Relaxed crystal structures

In2HfSe3 (C2/m), relaxed in r2SCAN+rVV10:
{"group": "C2/m", "cell": {"a": 7.115, "b": 11.959, "c": 7.742, "beta": 105.84}, "sites": [["Hf", "4g", 0, 0.1688, 0], ["In", "2b", 0, 0.5, 0], ["In", "2c", 0, 0, 0.5], ["In", "4h", 0, 0.6483, 0.5], ["Se", "4i", 0.192, 0, 0.1934], ["Se", "8j", 0.2608, 0.3111, 0.2159]]}

KInSe (P63mc), relaxed in r2SCAN+rVV10:
{"group": "P6_3mc", "cell": {"a": 4.158, "c": 13.048}, "sites": [["K", "2a", 0, 0, 0], ["Se", "2b", "1/3", "2/3", 0.1638], ["In", "2b", "1/3", "2/3", 0.7785]]}

KInSe (Cmcm), relaxed in r2SCAN+rVV10:
{"group": "Cmcm", "cell": {"a": 4.001, "b": 17.696, "c": 5.226}, "sites": [["K", "4c", 0, 0.1736, 0.25], ["In", "4c", 0, 0.9662, 0.25], ["Se", "4c", 0, 0.3605, 0.25]]}

SrIn2Se2 (R-3m), relaxed in r2SCAN+rVV10:
{"group": "R-3m", "cell": {"a": 4.366, "c": 26.415}, "sites": [["Sr", "3a", 0, 0, 0], ["Se", "6c", 0, 0, 0.4022], ["In", "6c", 0, 0, 0.2038]]}

BaIn2Se2 (R-3m), relaxed in r2SCAN+rVV10:
{"group": "R-3m", "cell": {"a": 4.485, "c": 26.796}, "sites": [["Ba", "3a", 0, 0, 0], ["Se", "6c", 0, 0, 0.4066], ["In", "6c", 0, 0, 0.2022]]}

Sr3In4Se5 (P-3m1), relaxed in r2SCAN+rVV10:
{"group": "P-3m1", "cell": {"a": 4.375, "c": 21.211}, "sites": [["Sr", "1a", 0, 0, 0], ["Se", "2d", "1/3", "2/3", 0.0855], ["In", "2d", "2/3", "1/3", 0.161], ["In", "2c", 0, 0, 0.2536], ["Se", "2d", "1/3", "2/3", 0.3289], ["Sr", "2d", "2/3", "1/3", 0.4144], ["Se", "1b", 0, 0, 0.5]]}

BaSr2In4Se5 (P-3m1), relaxed in r2SCAN+rVV10:
{"group": "P-3m1", "cell": {"a": 4.421, "c": 21.358}, "sites": [["Ba", "1a", 0, 0, 0], ["Se", "2d", "1/3", "2/3", 0.0934], ["In", "2d", "2/3", "1/3", 0.1669], ["In", "2c", 0, 0, 0.2576], ["Se", "2d", "1/3", "2/3", 0.3317], ["Sr", "2d", "2/3", "1/3", 0.4157], ["Se", "1b", 0, 0, 0.5]]}

BaSr8In12Se15 (P31m), relaxed in r2SCAN+rVV10:
{"group": "P31m", "cell": {"a": 7.612, "c": 21.23}, "sites": [["Sr", "3c", 0.3327, 0, 0], ["Se", "3c", 0.6647, 0, 0.0851], ["In", "1a", 0, 0, 0.1618], ["In", "2b", "1/3", "2/3", 0.1594], ["In", "3c", 0.3381, 0, 0.2517], ["Se", "3c", 0.6526, 0, 0.3269], ["Ba", "1a", 0, 0, 0.412], ["Sr", "2b", "1/3", "2/3", 0.4161], ["Se", "3c", 0.339, 0, 0.5031], ["Sr", "3c", 0.6678, 0, 0.5883], ["Se", "1a", 0, 0, 0.6733], ["Se", "2b", "1/3", "2/3", 0.6733], ["In", "3c", 0.3339, 0, 0.7483], ["In", "3c", 0.6666, 0, 0.8399], ["Se", "1a", 0, 0, 0.9149], ["Se", "2b", "1/3", "2/3", 0.915]]}

LiInSe (R-3m), relaxed in r2SCAN+rVV10:
{"group": "R-3m", "cell": {"a": 4.288, "c": 26.117}, "sites": [["Li", "6c", 0, 0, 0.2991], ["Se", "6c", 0, 0, 0.3985], ["In", "6c", 0, 0, 0.1286]]}

Ra3In4Se5 (P-3m1), relaxed in r2SCAN+rVV10:
{"group": "P-3m1", "cell": {"a": 4.6, "c": 21.902}, "sites": [["Ra", "1a", 0, 0, 0], ["Se", "2d", "1/3", "2/3", 0.0924], ["In", "2d", "2/3", "1/3", 0.1616], ["In", "2c", 0, 0, 0.245], ["Se", "2d", "1/3", "2/3", 0.314], ["Ra", "2d", "2/3", "1/3", 0.4064], ["Se", "1b", 0, 0, 0.5]]}

NaInSe (Cmcm), relaxed in r2SCAN:
{"group": "Cmcm", "cell": {"a": 3.897, "b": 16.869, "c": 5.003}, "sites": [["Na", "4c", 0, 0.1757, 0.25], ["In", "4c", 0, 0.9623, 0.25], ["Se", "4c", 0, 0.3497, 0.25]]}

CsInSe (Cmcm), relaxed in r2SCAN:
{"group": "Cmcm", "cell": {"a": 4.178, "b": 19.106, "c": 5.522}, "sites": [["Cs", "4c", 0, 0.1764, 0.25], ["In", "4c", 0, 0.9704, 0.25], ["Se", "4c", 0, 0.3749, 0.25]]}

In2ThSe3 (C2/m), relaxed in r2SCAN+rVV10:
{"group": "C2/m", "cell": {"a": 7.633, "b": 12.757, "c": 7.888, "beta": 106.92}, "sites": [["Th", "4g", 0, 0.1699, 0], ["In", "2b", 0, 0.5, 0], ["In", "2c", 0, 0, 0.5], ["In", "4h", 0, 0.6534, 0.5], ["Se", "4i", 0.2041, 0, 0.2076], ["Se", "8j", 0.2634, 0.3149, 0.2317]]}
